Relaxed surfaces of HfGaGe (Cmcm)

Miller indices refer to the conventional cell with roughly a = 3.8 Å, b = 14.8 Å, c = 3.8 Å. A slab's termination, or an adsorbate's site, needn't be the most stable one. Unless it was free, the lattice is the bulk crystal's, which may come from another functional.

A (131) slab (8 Ga, 8 Ge and 8 Hf atoms), relaxed in r2SCAN:
24
Lattice="5.3669 0 0 1.3159 8.3829 0 0 0 22.2908" pbc="T T F"
Ge 3.455 6.426 7.315
Ge 2.136 4.182 7.42
Ga 0.828 0.752 7.635
Ga 3.625 0.989 7.693
Hf 4.775 3.732 7.694
Hf 6.11 6.626 7.857
Hf 2.027 2.296 9.712
Ga 4.64 7.984 9.923
Ge 6.044 4.976 9.969
Hf 3.325 5.42 10.008
Ga 1.973 8.066 10.015
Ge 4.715 2.588 10.072
Ge 3.422 3.87 12.219
Hf 4.812 1.038 12.283
Ge 2.093 1.482 12.321
Ga 2.113 6.775 12.276
Ga 4.813 6.857 12.368
Hf 0.743 4.162 12.579
Hf 3.342 8.215 14.434
Hf 3.362 2.726 14.597
Ga 4.511 5.469 14.597
Ga 1.941 5.706 14.656
Ge 0.634 2.276 14.871
Ge 4.681 0.033 14.976

A (131) slab with O added as an adsorbate (16 Ga, 16 Ge, 16 Hf and 1 O atoms), relaxed in r2SCAN with the first 24 atoms held:
49
Lattice="-4.0509 8.3829 0 -6.6828 -8.3829 0 0 0 22.2908" pbc="T T F"
Ge -8.595 -1.957 6.065
Ge -3.228 -1.957 6.065
Ge -4.547 -4.201 6.17
Ge -3.231 4.182 6.17
Hf -7.275 -4.651 6.444
Ga -9.905 0.752 6.385
Ga -4.539 0.752 6.385
Ga -7.108 0.989 6.443
Ga -1.741 0.989 6.443
Hf -5.959 3.732 6.444
Hf -5.939 -1.757 6.607
Hf -4.623 6.626 6.607
Hf -8.707 2.296 8.462
Hf -3.34 2.296 8.462
Ge -6.006 -3.407 8.719
Ga -7.41 -0.398 8.673
Ga -2.043 -0.398 8.673
Ge -4.69 4.976 8.719
Ge -7.335 -5.795 8.822
Hf -8.725 -2.963 8.758
Hf -3.358 -2.963 8.758
Ga -10.077 -0.317 8.765
Ga -4.71 -0.317 8.765
Ge -6.019 2.588 8.822
Ga -1.979 -1.537 10.986
Hf -5.963 1.037 11.038
Hf -0.599 1.022 11.003
Ge -7.32 3.819 10.961
Ge -1.958 3.862 10.98
Ga -4.675 -1.657 11.101
Ga -7.332 -1.597 11.057
Ge -3.309 1.534 11.125
Ga -3.334 6.8 11.064
Ge -8.671 1.55 11.18
Hf -5.962 -4.271 11.296
Hf -4.661 4.182 11.299
Hf -3.293 -0.17 13.167
Hf -8.687 -0.099 13.293
Hf -1.722 2.717 13.367
Ga -3.193 5.366 13.365
Ga -5.83 5.855 13.355
Ge -5.915 -0.372 13.497
Hf -7.411 2.788 13.478
Ga -7.409 -2.734 13.571
Ga -4.436 -2.736 13.574
Ge -4.605 2.32 13.555
Ge -0.685 0.051 13.769
Ge -5.965 -4.621 14.218
O -8.142 1.337 14.509

A (131) slab with O added as an adsorbate (16 Ga, 16 Ge, 16 Hf and 1 O atoms), relaxed in r2SCAN with the first 24 atoms held:
49
Lattice="-4.0509 8.3829 0 -6.6828 -8.3829 0 0 0 22.2908" pbc="T T F"
Ge -8.595 -1.957 6.065
Ge -3.228 -1.957 6.065
Ge -4.547 -4.201 6.17
Ge -3.231 4.182 6.17
Hf -7.275 -4.651 6.444
Ga -9.905 0.752 6.385
Ga -4.539 0.752 6.385
Ga -7.108 0.989 6.443
Ga -1.741 0.989 6.443
Hf -5.959 3.732 6.444
Hf -5.939 -1.757 6.607
Hf -4.623 6.626 6.607
Hf -8.707 2.296 8.462
Hf -3.34 2.296 8.462
Ge -6.006 -3.407 8.719
Ga -7.41 -0.398 8.673
Ga -2.043 -0.398 8.673
Ge -4.69 4.976 8.719
Ge -7.335 -5.795 8.822
Hf -8.725 -2.963 8.758
Hf -3.358 -2.963 8.758
Ga -10.077 -0.317 8.765
Ga -4.71 -0.317 8.765
Ge -6.019 2.588 8.822
Ge -7.31 3.855 10.946
Ga -9.884 -1.582 10.968
Ga -4.602 -1.628 11.041
Hf -5.908 1.021 11.044
Hf -0.579 1.004 11.025
Ge -8.645 1.47 11.046
Ga -7.252 -1.566 11.111
Ga -1.905 -1.553 11.066
Ge -3.268 1.526 11.108
Ge -1.937 3.959 11.076
Hf -5.935 -4.238 11.284
Hf -4.627 4.186 11.322
Hf -3.303 -0.204 13.162
Hf -8.667 -0.113 13.166
Hf -7.279 2.735 13.33
Ga -4.773 -2.73 13.422
Ga -6.297 5.426 13.358
Ga -3.768 6.144 13.382
Ge -5.934 -6.09 13.498
Ge -4.62 2.279 13.543
Hf -1.913 2.885 13.521
Ga -7.518 -2.573 13.689
Ge -5.999 0.111 13.77
Ge -0.674 0.226 13.797
O -8.267 -4.008 14.64

A (131) slab with O added as an adsorbate (16 Ga, 16 Ge, 16 Hf and 1 O atoms), relaxed in r2SCAN with the first 24 atoms held:
49
Lattice="-4.0509 8.3829 0 -6.6828 -8.3829 0 0 0 22.2908" pbc="T T F"
Ge -8.595 -1.957 6.065
Ge -3.228 -1.957 6.065
Ge -4.547 -4.201 6.17
Ge -3.231 4.182 6.17
Hf -7.275 -4.651 6.444
Ga -9.905 0.752 6.385
Ga -4.539 0.752 6.385
Ga -7.108 0.989 6.443
Ga -1.741 0.989 6.443
Hf -5.959 3.732 6.444
Hf -5.939 -1.757 6.607
Hf -4.623 6.626 6.607
Hf -8.707 2.296 8.462
Hf -3.34 2.296 8.462
Ge -6.006 -3.407 8.719
Ga -7.41 -0.398 8.673
Ga -2.043 -0.398 8.673
Ge -4.69 4.976 8.719
Ge -7.335 -5.795 8.822
Hf -8.725 -2.963 8.758
Hf -3.358 -2.963 8.758
Ga -10.077 -0.317 8.765
Ga -4.71 -0.317 8.765
Ge -6.019 2.588 8.822
Ge -7.321 3.865 10.947
Ga -9.935 -1.612 11.031
Ga -7.282 -1.537 11.033
Hf -5.92 1.016 11.032
Hf -0.575 1.001 11.028
Ge -1.951 3.869 10.979
Ga -4.616 -1.624 11.071
Ga -1.903 -1.566 11.074
Ge -8.649 1.479 11.053
Ge -3.276 1.469 11.1
Hf -5.955 -4.233 11.322
Hf -4.635 4.157 11.303
Hf -3.318 -0.218 13.189
Hf -8.682 -0.111 13.165
Hf -7.301 2.739 13.323
Ga -4.559 -2.888 13.405
Hf -1.946 2.916 13.449
Ga -6.081 5.501 13.37
Ga -7.314 -2.582 13.473
Ge -4.636 2.264 13.501
Ga -3.423 5.857 13.52
Ge -5.991 -6.085 13.567
Ge -6.021 0.098 13.77
Ge -0.673 0.113 13.753
O -8.752 -3.778 14.406

A (131) slab (16 Ga, 16 Ge and 16 Hf atoms), relaxed in r2SCAN with the first 24 atoms held:
48
Lattice="-4.0509 8.3829 0 -6.6828 -8.3829 0 0 0 22.2908" pbc="T T F"
Ge -8.595 -1.957 6.065
Ge -3.228 -1.957 6.065
Ge -4.547 -4.201 6.17
Ge -3.231 4.182 6.17
Hf -7.275 -4.651 6.444
Ga -9.905 0.752 6.385
Ga -4.539 0.752 6.385
Ga -7.108 0.989 6.443
Ga -1.741 0.989 6.443
Hf -5.959 3.732 6.444
Hf -5.939 -1.757 6.607
Hf -4.623 6.626 6.607
Hf -8.707 2.296 8.462
Hf -3.34 2.296 8.462
Ge -6.006 -3.407 8.719
Ga -7.41 -0.398 8.673
Ga -2.043 -0.398 8.673
Ge -4.69 4.976 8.719
Ge -7.335 -5.795 8.822
Hf -8.725 -2.963 8.758
Hf -3.358 -2.963 8.758
Ga -10.077 -0.317 8.765
Ga -4.71 -0.317 8.765
Ge -6.019 2.588 8.822
Ga -9.931 -1.606 11.021
Ga -4.564 -1.606 11.02
Hf -5.919 1.032 11.029
Hf -0.553 1.033 11.03
Ge -7.309 3.852 10.957
Ge -1.941 3.853 10.957
Ga -7.231 -1.532 11.104
Ga -1.863 -1.533 11.106
Ge -8.639 1.467 11.066
Ge -3.272 1.468 11.068
Hf -5.936 -4.23 11.331
Hf -4.62 4.152 11.33
Hf -8.69 -0.182 13.177
Hf -3.324 -0.185 13.178
Ga -7.513 -2.915 13.337
Hf -7.347 2.708 13.334
Hf -1.979 2.71 13.335
Ga -6.199 5.467 13.337
Ga -4.722 -2.695 13.387
Ga -3.402 5.691 13.388
Ge -6.023 -6.131 13.609
Ge -4.706 2.253 13.602
Ge -6.038 0.011 13.723
Ge -0.673 0.012 13.722
